Relaxed surfaces of Mn3FeSi4 (R3)

Miller indices refer to the conventional cell with roughly a = 6.3 Å, c = 7.7 Å. A slab's termination, or an adsorbate's site, needn't be the most stable one. Unless it was free, the lattice is the bulk crystal's, which may come from another functional.

A (11-20) slab (3 Fe, 9 Mn and 12 Si atoms, net moment 26.8 μB), relaxed in r2SCAN with the first 12 atoms held:
24
Lattice="4.5269 0 0 -0.0538 6.3827 0 0 0 23.5175" pbc="T T F"
Si 2.432 2.81 5.805
Mn 0.16 3.09 6.503
Si 3.261 5.003 6.504
Mn 1.031 5.582 7.159
Mn 3.295 0.903 7.299
Si 0.992 1.424 8.04
Fe 2.305 3.297 8.18
Si 0.108 4.014 8.706
Si 2.378 5.596 9.1
Si 3.254 1.81 9.727
Mn 0.038 6.321 9.697
Mn 1.056 2.435 10.428
Mn 3.341 4.03 10.642
Fe 2.331 0.101 11.329
Si 1.004 4.645 11.311
Si 0.127 0.798 11.943
Si 2.414 2.386 12.275
Mn 0.087 3.107 12.874
Si 3.22 5.042 12.98
Mn 1 5.53 13.775
Mn 3.335 0.913 13.946
Fe 2.326 3.34 14.433
Si 1.052 1.381 14.682
Si 0.069 3.517 15.254

A (11-20) slab (3 Fe, 9 Mn and 12 Si atoms, net moment 26.8 μB), relaxed in r2SCAN with the first 12 atoms held:
24
Lattice="4.5269 0 0 -0.0538 6.3827 0 0 0 23.5175" pbc="T T F"
Si 0.08 3.531 5.757
Si 1.062 1.392 6.344
Fe 2.335 3.357 6.566
Mn 3.347 0.913 7.083
Mn 1.006 5.541 7.25
Si 3.226 5.047 8.047
Mn 0.084 3.113 8.137
Si 2.405 2.405 8.706
Si 0.135 0.823 9.1
Fe 2.335 0.103 9.699
Si 0.991 4.645 9.699
Mn 3.329 4.015 10.398
Mn 1.07 2.432 10.625
Si 3.274 1.801 11.285
Mn 0.053 6.333 11.321
Si 2.383 5.598 11.927
Si 0.115 4.037 12.292
Fe 2.312 3.299 12.832
Si 1.002 1.423 12.991
Mn 3.302 0.907 13.723
Mn 1.036 5.582 13.869
Mn 0.16 3.1 14.5
Si 3.267 5.01 14.522
Si 2.432 2.82 15.207

A (11-20) slab with O added as an adsorbate (6 Fe, 18 Mn, 1 O and 24 Si atoms, net moment 53.1 μB), relaxed in r2SCAN with the first 24 atoms held:
49
Lattice="4.473 6.3827 0 -4.5807 6.3827 0 0 0 23.5175" pbc="T T F"
Si 0.08 3.531 5.757
Si 0.026 9.914 5.757
Si -3.519 7.775 6.344
Si 1.008 7.775 6.344
Fe -2.192 3.357 6.566
Fe 2.335 3.357 6.566
Mn -1.234 7.295 7.083
Mn 3.293 7.295 7.083
Mn -3.52 5.541 7.25
Mn 1.006 5.541 7.25
Si -1.301 5.047 8.047
Si 3.226 5.047 8.047
Mn 0.084 3.113 8.137
Mn 0.03 9.496 8.137
Si -2.176 8.787 8.706
Si 2.351 8.787 8.706
Si 0.135 0.823 9.1
Si 0.081 7.206 9.1
Si 0.991 4.645 9.699
Fe -2.245 6.485 9.699
Fe 2.282 6.485 9.699
Si 0.938 11.027 9.699
Mn -1.198 4.015 10.398
Mn -1.252 10.397 10.398
Mn 1.067 2.433 10.636
Mn 1.018 8.816 10.616
Si -1.256 1.809 11.297
Mn -4.474 6.343 11.327
Mn 0.053 6.33 11.325
Si -1.311 8.188 11.279
Si -2.148 5.595 11.919
Si 2.381 5.59 11.923
Si 0.105 4.016 12.321
Si 0.062 10.429 12.28
Fe -2.237 3.314 12.833
Fe 2.313 3.299 12.875
Si -3.568 7.809 13.021
Si 0.972 7.803 12.976
Mn -1.237 7.24 13.628
Mn 3.255 7.27 13.736
Mn -3.48 5.574 13.867
Mn 1.046 5.593 13.857
Si -1.241 5.036 14.5
Si 3.281 4.976 14.488
Mn 0.107 9.469 14.474
Mn 0.118 3.1 14.605
Si -2 8.953 15.154
Si 2.323 9.244 15.181
O 1.254 2.669 16.049

A (11-20) slab with O added as an adsorbate (6 Fe, 18 Mn, 1 O and 24 Si atoms, net moment 54.1 μB), relaxed in r2SCAN with the first 24 atoms held:
49
Lattice="4.473 6.3827 0 -4.5807 6.3827 0 0 0 23.5175" pbc="T T F"
Si 0.08 3.531 5.757
Si 0.026 9.914 5.757
Si -3.519 7.775 6.344
Si 1.008 7.775 6.344
Fe -2.192 3.357 6.566
Fe 2.335 3.357 6.566
Mn -1.234 7.295 7.083
Mn 3.293 7.295 7.083
Mn -3.52 5.541 7.25
Mn 1.006 5.541 7.25
Si -1.301 5.047 8.047
Si 3.226 5.047 8.047
Mn 0.084 3.113 8.137
Mn 0.03 9.496 8.137
Si -2.176 8.787 8.706
Si 2.351 8.787 8.706
Si 0.135 0.823 9.1
Si 0.081 7.206 9.1
Si 0.991 4.645 9.699
Fe -2.245 6.485 9.699
Fe 2.282 6.485 9.699
Si 0.938 11.027 9.699
Mn -1.198 4.015 10.398
Mn -1.252 10.397 10.398
Mn 1.071 2.435 10.624
Mn 1.015 8.819 10.624
Si -1.256 1.804 11.293
Mn -4.478 6.32 11.325
Mn 0.049 6.335 11.313
Si -1.308 8.19 11.295
Si -2.138 5.596 11.915
Si 2.372 5.6 11.913
Si 0.114 4.041 12.287
Si 0.04 10.393 12.328
Fe -2.212 3.304 12.861
Fe 2.305 3.31 12.861
Si -3.575 7.808 12.971
Si 0.955 7.809 12.961
Mn -1.266 7.274 13.701
Mn 3.26 7.288 13.732
Mn -3.481 5.586 13.823
Mn 1.027 5.609 13.835
Mn 0.176 3.111 14.481
Si -1.255 5.008 14.511
Si 3.237 4.995 14.524
Mn 0.176 9.405 14.612
Si -2.231 8.948 15.205
Si 2.47 9.17 15.256
O -1.234 10.263 15.85

A (11-20) slab (6 Fe, 18 Mn and 24 Si atoms, net moment 53.7 μB), relaxed in r2SCAN with the first 24 atoms held:
48
Lattice="4.473 6.3827 0 -4.5807 6.3827 0 0 0 23.5175" pbc="T T F"
Si 0.08 3.531 5.757
Si 0.026 9.914 5.757
Si -3.519 7.775 6.344
Si 1.008 7.775 6.344
Fe -2.192 3.357 6.566
Fe 2.335 3.357 6.566
Mn -1.234 7.295 7.083
Mn 3.293 7.295 7.083
Mn -3.52 5.541 7.25
Mn 1.006 5.541 7.25
Si -1.301 5.047 8.047
Si 3.226 5.047 8.047
Mn 0.084 3.113 8.137
Mn 0.03 9.496 8.137
Si -2.176 8.787 8.706
Si 2.351 8.787 8.706
Si 0.135 0.823 9.1
Si 0.081 7.206 9.1
Si 0.991 4.645 9.699
Fe -2.245 6.485 9.699
Fe 2.282 6.485 9.699
Si 0.938 11.027 9.699
Mn -1.198 4.015 10.398
Mn -1.252 10.397 10.398
Mn 1.071 2.432 10.626
Mn 1.017 8.815 10.626
Si -1.253 1.801 11.286
Mn -4.474 6.333 11.321
Mn 0.052 6.333 11.321
Si -1.306 8.184 11.286
Si -2.145 5.598 11.928
Si 2.383 5.598 11.927
Si 0.115 4.037 12.292
Si 0.062 10.421 12.292
Fe -2.215 3.299 12.833
Fe -2.268 9.681 12.832
Si -3.579 7.804 12.99
Si 0.948 7.805 12.992
Mn -1.279 7.287 13.722
Mn 3.248 7.287 13.725
Mn -3.489 5.58 13.873
Mn 1.036 5.58 13.869
Mn 0.159 3.098 14.5
Si -1.257 5.01 14.524
Si 3.266 5.007 14.521
Mn 0.104 9.481 14.499
Si -2.15 9.201 15.206
Si 2.376 9.204 15.206
